Relaxed structures: Cmcm MgTi2O5(001) on P-3m1 MgI2(0001)

5 cells of MgTi2O5(001) on 6 of MgI2(0001), with [310] along [1-100]; the film is strained by +3.4% and −4.1% in the plane and +0.3% along its normal. The learned potential PET-MAD placed the film on the substrate, for up to three pairs of terminations. DFT then relaxed up to 6 Å on each side of the interface, with the rest of the substrate held and the rest of the film rigid, and the same atoms of each slab alone.

The interface (36 I, 38 Mg, 100 O and 40 Ti atoms), relaxed in r2SCAN+rVV10:
214
Lattice="0 7.1972 0 -12.466 0 0 0 0 51.84" pbc="T T F"
I -10.391 1.196 6.734
I -6.236 1.196 6.734
I -2.08 1.196 6.734
I -8.313 4.794 6.734
I -4.158 4.794 6.734
I -0.003 4.794 6.734
Mg -10.393 3.593 8.388
Mg -6.238 3.593 8.388
Mg -2.083 3.593 8.388
Mg -8.316 7.192 8.388
Mg -4.16 7.192 8.388
Mg -0.005 7.192 8.388
I -8.316 2.395 10.049
I -4.16 2.395 10.049
I -0.005 2.395 10.049
I -10.393 5.993 10.049
I -6.238 5.993 10.049
I -2.083 5.993 10.049
I -10.388 1.2 13.569
I -6.233 1.2 13.569
I -2.078 1.2 13.569
I -8.311 4.798 13.569
I -4.155 4.798 13.569
I 0 4.798 13.569
Mg -8.311 0 15.235
Mg -4.155 0 15.235
Mg 0 0 15.235
Mg -10.388 3.599 15.235
Mg -6.233 3.599 15.235
Mg -2.078 3.599 15.235
I -8.311 2.399 16.9
I -4.155 2.399 16.9
I 0 2.399 16.9
I -10.388 5.998 16.9
I -6.233 5.998 16.9
I -2.078 5.998 16.9
I -2.072 1.205 20.335
I -4.186 4.799 20.329
I -6.302 1.204 20.391
I -12.461 4.812 20.406
I -10.42 1.216 20.471
I -8.38 4.811 20.463
Mg -4.156 0.008 21.958
Mg -6.262 3.617 22.028
Mg -2.082 3.595 22.001
Mg -8.375 0.022 22.143
Mg -0.037 0 22.105
Mg -10.455 3.614 22.173
I -4.191 2.418 23.614
I -6.226 6.031 23.672
I -2.171 6.007 23.66
I -8.318 2.434 23.794
I -0.111 2.407 23.764
I -10.457 6.015 23.84
O -3.221 0.858 26.604
O -10.699 2.307 26.596
O -5.727 3.739 26.6
O -0.719 5.18 26.602
O -8.219 6.623 26.595
Mg -9.035 1.234 26.693
Mg -4.058 2.663 26.697
Mg -11.527 4.108 26.699
Mg -6.549 5.546 26.695
Mg -1.56 6.979 26.7
O -0.312 0.72 27.808
O -7.794 2.159 27.821
O -2.808 3.599 27.809
O -10.284 5.039 27.817
O -5.302 6.477 27.816
Ti -3.893 0.293 28.304
Ti -11.372 1.734 28.304
Ti -6.387 3.177 28.305
Ti -1.399 4.609 28.305
Ti -8.88 6.057 28.304
O -9.819 0.569 28.432
O -4.832 2.005 28.435
O -12.309 3.443 28.434
O -7.327 4.888 28.434
O -2.336 6.32 28.435
O -2.592 1.374 29.631
O -10.071 2.816 29.635
O -5.085 4.254 29.632
O -0.099 5.693 29.633
O -7.578 7.135 29.634
Ti -0.999 0.224 29.695
Ti -8.477 1.669 29.697
Ti -3.494 3.104 29.695
Ti -10.97 4.546 29.698
Ti -5.986 5.986 29.696
O -12.086 1.24 30.135
O -7.101 2.683 30.142
O -2.111 4.115 30.135
O -9.595 5.564 30.139
O -4.605 6.996 30.139
Mg -3.448 0.652 31.494
O -9.1 1.156 31.504
Mg -10.928 2.091 31.494
O -4.112 2.595 31.501
Mg -5.941 3.533 31.495
O -11.593 4.034 31.503
Mg -0.956 4.97 31.494
O -6.606 5.475 31.503
Mg -8.435 6.412 31.495
O -1.619 6.913 31.501
O -12.112 1.294 32.868
O -7.125 2.733 32.868
O -2.139 4.172 32.868
O -9.618 5.612 32.868
O -4.632 7.051 32.868
Ti -1 0.219 33.333
Ti -8.48 1.659 33.333
Ti -3.494 3.098 33.333
Ti -10.973 4.538 33.333
Ti -5.987 5.977 33.333
O -2.601 1.373 33.37
O -10.081 2.813 33.37
O -5.094 4.252 33.37
O -0.108 5.691 33.37
O -7.588 7.131 33.37
O -9.804 0.601 34.638
O -4.818 2.041 34.638
O -12.297 3.48 34.638
O -7.311 4.92 34.638
O -2.325 6.359 34.638
Ti -3.929 0.321 34.675
Ti -11.408 1.76 34.675
Ti -6.422 3.2 34.675
Ti -1.435 4.639 34.675
Ti -8.915 6.079 34.675
O -0.297 0.685 35.14
O -7.777 2.124 35.14
O -2.79 3.564 35.14
O -10.27 5.003 35.14
O -5.284 6.443 35.14
O -3.3 0.814 36.505
Mg -8.955 1.313 36.505
O -10.78 2.254 36.505
Mg -3.969 2.752 36.505
O -5.793 3.693 36.505
Mg -11.448 4.192 36.505
O -0.807 5.133 36.505
Mg -6.462 5.631 36.505
O -8.287 6.572 36.505
Mg -1.476 7.07 36.505
O -0.294 0.68 37.87
O -7.774 2.12 37.87
O -2.788 3.559 37.87
O -10.267 4.999 37.87
O -5.281 6.438 37.87
Ti -3.93 0.321 38.334
Ti -11.41 1.761 38.334
Ti -6.423 3.2 38.334
Ti -1.437 4.64 38.334
Ti -8.916 6.079 38.334
O -9.804 0.601 38.373
O -4.817 2.041 38.373
O -12.297 3.48 38.373
O -7.311 4.919 38.373
O -2.324 6.359 38.373
O -2.6 1.373 39.64
O -10.08 2.812 39.64
O -5.093 4.252 39.64
O -0.107 5.691 39.64
O -7.587 7.131 39.64
Ti -1 0.218 39.678
Ti -8.48 1.657 39.678
Ti -3.493 3.097 39.678
Ti -10.973 4.536 39.678
Ti -5.987 5.976 39.678
O -12.112 1.294 40.141
O -7.125 2.734 40.141
O -2.139 4.173 40.141
O -9.618 5.613 40.141
O -4.632 7.052 40.141
Mg -3.425 0.665 41.472
O -9.097 1.15 41.518
Mg -10.905 2.104 41.472
O -4.111 2.589 41.518
Mg -5.919 3.543 41.472
O -11.59 4.029 41.518
Mg -0.932 4.983 41.472
O -6.604 5.468 41.518
Mg -8.412 6.422 41.472
O -1.617 6.908 41.518
O -12.084 1.212 42.828
O -7.097 2.652 42.828
O -2.111 4.091 42.828
O -9.591 5.53 42.828
O -4.604 6.97 42.828
Ti -1.077 0.174 43.439
O -2.596 1.361 43.366
Ti -8.557 1.614 43.439
O -10.076 2.801 43.366
Ti -3.57 3.053 43.439
O -5.09 4.24 43.366
Ti -11.05 4.493 43.439
O -0.103 5.68 43.366
Ti -6.064 5.932 43.439
O -7.583 7.119 43.366
Ti -3.97 0.226 44.468
Ti -11.45 1.665 44.468
Ti -6.463 3.104 44.468
Ti -1.477 4.544 44.468
Ti -8.956 5.983 44.468
O -9.828 0.547 44.6
O -4.842 1.987 44.6
O -12.322 3.426 44.6
O -7.335 4.866 44.6
O -2.349 6.305 44.6
O -0.294 0.692 45.122
O -7.774 2.132 45.122
O -2.788 3.571 45.122
O -10.267 5.011 45.122
O -5.281 6.45 45.122

The strained slab of Cmcm MgTi2O5(001) alone (20 Mg, 100 O and 40 Ti atoms), relaxed in r2SCAN+rVV10:
160
Lattice="0 7.1972 0 -12.466 0 0 0 0 32" pbc="T T F"
O -3.234 0.868 6.741
O -10.713 2.307 6.741
O -5.727 3.747 6.741
O -0.741 5.186 6.741
O -8.221 6.625 6.741
Mg -9.054 1.227 6.84
Mg -4.067 2.667 6.84
Mg -11.547 4.106 6.84
Mg -6.561 5.545 6.84
Mg -1.574 6.985 6.84
O -0.327 0.721 7.959
O -7.807 2.16 7.959
O -2.821 3.6 7.96
O -10.3 5.039 7.96
O -5.313 6.478 7.959
Ti -3.905 0.299 8.444
Ti -11.384 1.738 8.445
Ti -6.398 3.177 8.444
Ti -1.411 4.617 8.445
Ti -8.891 6.057 8.445
O -9.831 0.568 8.576
O -4.845 2.008 8.576
O -12.325 3.447 8.576
O -7.338 4.886 8.576
O -2.352 6.326 8.576
Ti -1.01 0.23 9.839
O -2.604 1.377 9.777
Ti -8.49 1.669 9.839
O -10.084 2.817 9.777
Ti -3.503 3.109 9.838
O -5.098 4.256 9.777
Ti -10.982 4.549 9.838
O -0.111 5.695 9.777
Ti -5.996 5.988 9.839
O -7.591 7.135 9.777
O -12.098 1.244 10.281
O -7.112 2.684 10.281
O -2.125 4.123 10.281
O -9.605 5.563 10.281
O -4.618 7.002 10.281
Mg -3.459 0.656 11.637
O -9.11 1.159 11.648
Mg -10.939 2.095 11.637
O -4.123 2.599 11.648
Mg -5.952 3.534 11.637
O -11.603 4.038 11.648
Mg -0.966 4.974 11.637
O -6.616 5.478 11.648
Mg -8.445 6.413 11.637
O -1.63 6.917 11.648
O -12.122 1.297 13.012
O -7.136 2.736 13.012
O -2.149 4.176 13.012
O -9.629 5.615 13.012
O -4.642 7.055 13.012
Ti -1.011 0.223 13.477
O -2.611 1.376 13.514
Ti -8.49 1.662 13.477
O -10.091 2.816 13.514
Ti -3.504 3.101 13.477
O -5.105 4.255 13.514
Ti -10.984 4.541 13.477
O -0.118 5.695 13.514
Ti -5.997 5.98 13.477
O -7.598 7.134 13.514
Ti -3.939 0.324 14.818
O -9.815 0.605 14.781
Ti -11.418 1.764 14.818
O -4.828 2.044 14.781
Ti -6.432 3.203 14.818
O -12.308 3.483 14.781
Ti -1.446 4.643 14.818
O -7.321 4.923 14.781
Ti -8.925 6.082 14.818
O -2.335 6.362 14.781
O -0.307 0.688 15.283
O -7.787 2.128 15.283
O -2.801 3.567 15.283
O -10.28 5.007 15.283
O -5.294 6.446 15.283
O -3.31 0.817 16.648
Mg -8.965 1.316 16.648
O -10.79 2.257 16.648
Mg -3.979 2.755 16.648
O -5.804 3.696 16.648
Mg -11.459 4.195 16.648
O -0.817 5.136 16.648
Mg -6.472 5.634 16.648
O -8.297 6.575 16.648
Mg -1.486 7.074 16.648
O -0.305 0.683 18.013
O -7.784 2.123 18.013
O -2.798 3.562 18.013
O -10.277 5.002 18.013
O -5.291 6.441 18.013
Ti -3.94 0.325 18.478
O -9.814 0.604 18.517
Ti -11.42 1.764 18.478
O -4.828 2.044 18.517
Ti -6.434 3.203 18.478
O -12.307 3.483 18.517
Ti -1.447 4.643 18.478
O -7.321 4.923 18.517
Ti -8.927 6.082 18.478
O -2.334 6.362 18.517
Ti -1.01 0.221 19.821
O -2.611 1.376 19.783
Ti -8.49 1.661 19.821
O -10.09 2.816 19.783
Ti -3.504 3.1 19.821
O -5.104 4.255 19.783
Ti -10.983 4.539 19.821
O -0.117 5.694 19.783
Ti -5.997 5.979 19.821
O -7.597 7.134 19.783
O -12.122 1.298 20.285
O -7.136 2.737 20.285
O -2.149 4.177 20.285
O -9.629 5.616 20.285
O -4.642 7.056 20.285
Mg -3.436 0.668 21.615
Mg -10.915 2.107 21.615
Mg -5.929 3.547 21.615
Mg -0.943 4.986 21.615
Mg -8.422 6.426 21.615
O -9.107 1.153 21.662
O -4.121 2.593 21.662
O -11.601 4.032 21.662
O -6.614 5.472 21.662
O -1.628 6.911 21.662
O -12.094 1.216 22.971
O -7.108 2.655 22.971
O -2.121 4.094 22.971
O -9.601 5.534 22.971
O -4.614 6.973 22.971
O -2.607 1.365 23.51
O -10.086 2.804 23.51
O -5.1 4.244 23.51
O -0.114 5.683 23.51
O -7.593 7.122 23.51
Ti -1.087 0.178 23.583
Ti -8.567 1.617 23.583
Ti -3.581 3.057 23.583
Ti -11.06 4.496 23.583
Ti -6.074 5.936 23.583
Ti -3.98 0.229 24.612
Ti -11.46 1.668 24.612
Ti -6.473 3.108 24.612
Ti -1.487 4.547 24.612
Ti -8.967 5.987 24.612
O -9.839 0.551 24.744
O -4.852 1.99 24.744
O -12.332 3.43 24.744
O -7.346 4.869 24.744
O -2.359 6.309 24.744
O -0.305 0.696 25.266
O -7.784 2.135 25.266
O -2.798 3.575 25.266
O -10.278 5.014 25.266
O -5.291 6.453 25.266

The interface (36 I, 38 Mg, 100 O and 40 Ti atoms), relaxed in r2SCAN+rVV10:
214
Lattice="0 7.1972 0 -12.466 0 0 0 0 51.84" pbc="T T F"
I -10.391 1.196 6.81
I -6.236 1.196 6.81
I -2.08 1.196 6.81
I -8.313 4.794 6.81
I -4.158 4.794 6.81
I -0.003 4.794 6.81
Mg -10.393 3.593 8.464
Mg -6.238 3.593 8.464
Mg -2.083 3.593 8.464
Mg -8.316 7.192 8.464
Mg -4.16 7.192 8.464
Mg -0.005 7.192 8.464
I -8.316 2.395 10.125
I -4.16 2.395 10.125
I -0.005 2.395 10.125
I -10.393 5.993 10.125
I -6.238 5.993 10.125
I -2.083 5.993 10.125
I -10.388 1.2 13.645
I -6.233 1.2 13.645
I -2.078 1.2 13.645
I -8.311 4.798 13.645
I -4.155 4.798 13.645
I 0 4.798 13.645
Mg -8.311 0 15.311
Mg -4.155 0 15.311
Mg 0 0 15.311
Mg -10.388 3.599 15.311
Mg -6.233 3.599 15.311
Mg -2.078 3.599 15.311
I -8.311 2.399 16.976
I -4.155 2.399 16.976
I 0 2.399 16.976
I -10.388 5.998 16.976
I -6.233 5.998 16.976
I -2.078 5.998 16.976
I -6.267 1.186 20.38
I -8.371 4.793 20.434
I -4.135 4.761 20.429
I -2.035 1.146 20.534
I -10.429 1.183 20.532
I -12.452 4.761 20.58
Mg -6.281 3.59 22.038
Mg -8.32 0 22.114
Mg -4.218 7.168 22.055
Mg -2.102 3.545 22.168
Mg -10.359 3.582 22.225
Mg -12.439 7.147 22.269
I -4.234 2.354 23.712
I -6.267 6.001 23.698
I -8.281 2.42 23.786
I -2.138 5.912 23.821
I -12.462 2.342 23.92
I -10.336 5.996 23.906
O -7.568 0.736 26.496
O -2.563 2.197 26.523
O -10.086 3.659 26.485
O -5.049 5.042 26.519
O -0.101 6.554 26.503
O -10.51 0.923 27.029
O -8.024 5.224 27.025
O -5.542 2.358 27.052
Ti -11.396 2.68 27.116
O -0.545 3.826 27.058
Ti -1.418 5.581 27.143
O -3.048 6.702 27.075
Ti -8.904 6.985 27.135
Ti -3.91 1.263 27.177
Ti -6.406 4.12 27.173
Ti -6.815 1.276 28.188
Ti -1.808 2.743 28.193
Ti -9.31 4.159 28.187
Ti -4.308 5.609 28.192
Ti -11.791 7.055 28.191
O -5.293 0.104 28.267
O -0.3 1.55 28.263
O -7.791 2.972 28.259
O -2.792 4.432 28.269
O -10.281 5.855 28.256
O -8.276 0.245 28.784
O -3.295 1.731 28.812
O -10.756 3.122 28.776
O -5.793 4.594 28.808
O -0.786 6.028 28.793
O -11.252 0.315 30.106
Mg -4.466 0.799 30.149
O -6.276 1.75 30.105
Mg -11.935 2.24 30.14
O -1.274 3.199 30.112
Mg -6.96 3.673 30.149
O -8.768 4.628 30.101
Mg -1.966 5.121 30.144
O -3.774 6.075 30.112
Mg -9.447 6.553 30.143
O -8.24 0.173 31.475
O -3.254 1.612 31.475
O -10.734 3.052 31.475
O -5.747 4.491 31.475
O -0.761 5.931 31.475
Ti -6.89 1.253 31.939
Ti -1.903 2.693 31.939
Ti -9.383 4.132 31.939
Ti -4.396 5.572 31.939
Ti -11.876 7.011 31.939
O -5.284 0.094 31.978
O -0.298 1.533 31.978
O -7.777 2.972 31.978
O -2.791 4.412 31.978
O -10.27 5.851 31.978
O -10.546 0.865 33.245
O -5.56 2.305 33.245
O -0.574 3.744 33.245
O -8.053 5.184 33.245
O -3.067 6.623 33.245
Ti -3.96 1.15 33.283
Ti -11.439 2.589 33.283
Ti -6.453 4.029 33.283
Ti -1.467 5.468 33.283
Ti -8.946 6.908 33.283
O -7.592 0.787 33.746
O -2.605 2.226 33.746
O -10.085 3.666 33.746
O -5.099 5.105 33.746
O -0.112 6.545 33.746
Mg -11.396 0.154 35.111
O -4.585 0.651 35.111
Mg -6.41 1.593 35.111
O -12.064 2.09 35.111
Mg -1.423 3.033 35.111
O -7.078 3.53 35.111
Mg -8.903 4.472 35.111
O -2.092 4.969 35.111
Mg -3.917 5.911 35.111
O -9.571 6.409 35.111
O -7.592 0.786 36.475
O -2.606 2.225 36.475
O -10.085 3.665 36.475
O -5.099 5.104 36.475
O -0.112 6.544 36.475
Ti -3.96 1.151 36.94
Ti -11.44 2.591 36.94
Ti -6.454 4.03 36.94
Ti -1.467 5.47 36.94
Ti -8.947 6.909 36.94
O -10.547 0.866 36.977
O -5.561 2.305 36.977
O -0.574 3.744 36.977
O -8.054 5.184 36.977
O -3.068 6.623 36.977
O -5.284 0.094 38.244
O -0.298 1.533 38.244
O -7.778 2.973 38.244
O -2.791 4.412 38.244
O -10.271 5.852 38.244
Ti -6.888 1.253 38.281
Ti -1.902 2.692 38.281
Ti -9.382 4.132 38.281
Ti -4.395 5.571 38.281
Ti -11.875 7.011 38.281
O -8.243 0.177 38.746
O -3.257 1.617 38.746
O -10.736 3.056 38.746
O -5.75 4.496 38.746
O -0.764 5.935 38.746
O -11.246 0.307 40.111
Mg -4.435 0.805 40.111
O -6.26 1.746 40.111
Mg -11.915 2.245 40.111
O -1.274 3.186 40.111
Mg -6.928 3.684 40.111
O -8.753 4.625 40.111
Mg -1.942 5.124 40.111
O -3.767 6.064 40.111
Mg -9.422 6.563 40.111
O -8.264 0.208 41.474
O -3.277 1.647 41.474
O -10.757 3.087 41.474
O -5.77 4.526 41.474
O -0.784 5.966 41.474
Ti -6.898 1.227 41.923
Ti -1.912 2.666 41.923
Ti -9.392 4.106 41.923
Ti -4.405 5.545 41.923
Ti -11.885 6.985 41.923
O -5.295 0.077 41.982
O -0.309 1.516 41.982
O -7.789 2.956 41.982
O -2.802 4.395 41.982
O -10.282 5.834 41.982
O -10.531 0.891 43.182
O -5.544 2.33 43.182
O -0.558 3.769 43.182
O -8.037 5.209 43.182
O -3.051 6.648 43.182
Ti -3.995 1.153 43.319
Ti -11.475 2.592 43.319
Ti -6.488 4.032 43.319
Ti -1.502 5.471 43.319
Ti -8.981 6.91 43.319
O -7.575 0.741 43.797
O -2.589 2.181 43.797
O -10.068 3.62 43.797
O -5.082 5.059 43.797
O -0.096 6.499 43.797
Mg -11.31 0.229 44.914
Mg -6.324 1.668 44.914
Mg -1.338 3.107 44.914
Mg -8.817 4.547 44.914
Mg -3.831 5.986 44.914
O -4.665 0.586 45.025
O -12.144 2.026 45.025
O -7.158 3.465 45.025
O -2.172 4.905 45.025
O -9.651 6.344 45.025

The strained slab of Cmcm MgTi2O5(001) alone (20 Mg, 100 O and 40 Ti atoms), relaxed in r2SCAN+rVV10:
160
Lattice="0 7.1972 0 -12.466 0 0 0 0 32" pbc="T T F"
O -7.585 0.772 6.74
O -2.599 2.211 6.74
O -10.078 3.651 6.74
O -5.091 5.09 6.74
O -0.105 6.53 6.74
O -10.519 0.92 7.277
O -5.532 2.359 7.277
O -0.546 3.799 7.277
O -8.025 5.238 7.277
O -3.039 6.678 7.277
Ti -3.909 1.246 7.395
Ti -11.388 2.685 7.395
Ti -6.402 4.125 7.395
Ti -1.415 5.564 7.395
Ti -8.895 7.004 7.395
Ti -6.805 1.29 8.424
Ti -1.819 2.73 8.424
Ti -9.299 4.17 8.424
Ti -4.312 5.609 8.424
Ti -11.792 7.048 8.424
O -5.292 0.101 8.505
O -0.306 1.54 8.505
O -7.785 2.98 8.505
O -2.799 4.419 8.505
O -10.278 5.859 8.505
O -8.264 0.255 9.036
O -3.278 1.695 9.036
O -10.757 3.134 9.036
O -5.771 4.574 9.036
O -0.784 6.012 9.036
O -11.255 0.314 10.346
O -6.269 1.753 10.346
O -1.282 3.192 10.346
O -8.762 4.632 10.346
O -3.776 6.071 10.346
Mg -4.462 0.796 10.386
Mg -11.942 2.236 10.386
Mg -6.955 3.675 10.386
Mg -1.969 5.115 10.386
Mg -9.449 6.554 10.386
O -8.24 0.173 11.715
O -3.254 1.612 11.715
O -10.733 3.052 11.715
O -5.747 4.491 11.715
O -0.76 5.931 11.715
O -5.284 0.094 12.219
Ti -6.889 1.253 12.18
O -0.297 1.533 12.219
Ti -1.903 2.693 12.18
O -7.777 2.973 12.219
Ti -9.382 4.132 12.18
O -2.79 4.412 12.219
Ti -4.396 5.572 12.18
O -10.27 5.852 12.219
Ti -11.876 7.011 12.18
O -10.546 0.865 13.485
Ti -3.959 1.15 13.523
O -5.56 2.305 13.485
Ti -11.439 2.589 13.523
O -0.573 3.744 13.485
Ti -6.453 4.029 13.523
O -8.053 5.184 13.485
Ti -1.466 5.468 13.523
O -3.066 6.623 13.485
Ti -8.946 6.908 13.523
O -7.591 0.787 13.987
O -2.605 2.227 13.987
O -10.085 3.666 13.987
O -5.098 5.106 13.987
O -0.112 6.545 13.987
Mg -11.396 0.154 15.351
O -4.584 0.651 15.352
Mg -6.409 1.593 15.351
O -12.064 2.091 15.352
Mg -1.423 3.033 15.351
O -7.077 3.53 15.352
Mg -8.903 4.472 15.351
O -2.091 4.97 15.352
Mg -3.916 5.912 15.351
O -9.571 6.409 15.352
O -7.591 0.786 16.716
O -2.605 2.226 16.716
O -10.085 3.665 16.716
O -5.098 5.104 16.716
O -0.112 6.544 16.716
O -10.547 0.866 17.218
Ti -3.96 1.151 17.181
O -5.56 2.305 17.218
Ti -11.439 2.591 17.181
O -0.574 3.745 17.218
Ti -6.453 4.03 17.181
O -8.053 5.184 17.218
Ti -1.467 5.47 17.181
O -3.067 6.624 17.218
Ti -8.946 6.909 17.181
O -5.284 0.094 18.485
Ti -6.888 1.253 18.522
O -0.297 1.533 18.485
Ti -1.902 2.692 18.522
O -7.777 2.973 18.485
Ti -9.381 4.132 18.522
O -2.791 4.412 18.485
Ti -4.395 5.571 18.522
O -10.27 5.852 18.485
Ti -11.874 7.011 18.522
O -8.243 0.178 18.987
O -3.256 1.617 18.987
O -10.736 3.057 18.987
O -5.75 4.496 18.987
O -0.763 5.936 18.987
O -11.246 0.307 20.352
Mg -4.435 0.805 20.352
O -6.259 1.746 20.352
Mg -11.914 2.245 20.352
O -1.273 3.186 20.352
Mg -6.928 3.684 20.352
O -8.753 4.625 20.352
Mg -1.942 5.124 20.352
O -3.766 6.065 20.352
Mg -9.421 6.563 20.352
O -8.263 0.208 21.714
O -3.277 1.647 21.714
O -10.756 3.087 21.714
O -5.77 4.526 21.714
O -0.783 5.966 21.714
O -5.295 0.077 22.223
Ti -6.898 1.227 22.163
O -0.309 1.516 22.223
Ti -1.911 2.667 22.163
O -7.788 2.956 22.223
Ti -9.391 4.106 22.163
O -2.802 4.395 22.223
Ti -4.405 5.545 22.163
O -10.281 5.835 22.223
Ti -11.884 6.985 22.163
O -10.53 0.891 23.423
O -5.544 2.33 23.423
O -0.557 3.77 23.423
O -8.037 5.209 23.423
O -3.05 6.649 23.423
Ti -3.994 1.153 23.559
Ti -11.474 2.592 23.559
Ti -6.488 4.032 23.559
Ti -1.501 5.471 23.559
Ti -8.981 6.911 23.559
O -7.575 0.741 24.038
O -2.588 2.181 24.038
O -10.068 3.62 24.038
O -5.082 5.06 24.038
O -0.095 6.499 24.038
Mg -11.31 0.229 25.155
Mg -6.324 1.668 25.155
Mg -1.337 3.108 25.155
Mg -8.817 4.547 25.155
Mg -3.83 5.987 25.155
O -4.664 0.587 25.266
O -12.144 2.026 25.266
O -7.157 3.466 25.266
O -2.171 4.905 25.266
O -9.651 6.344 25.266
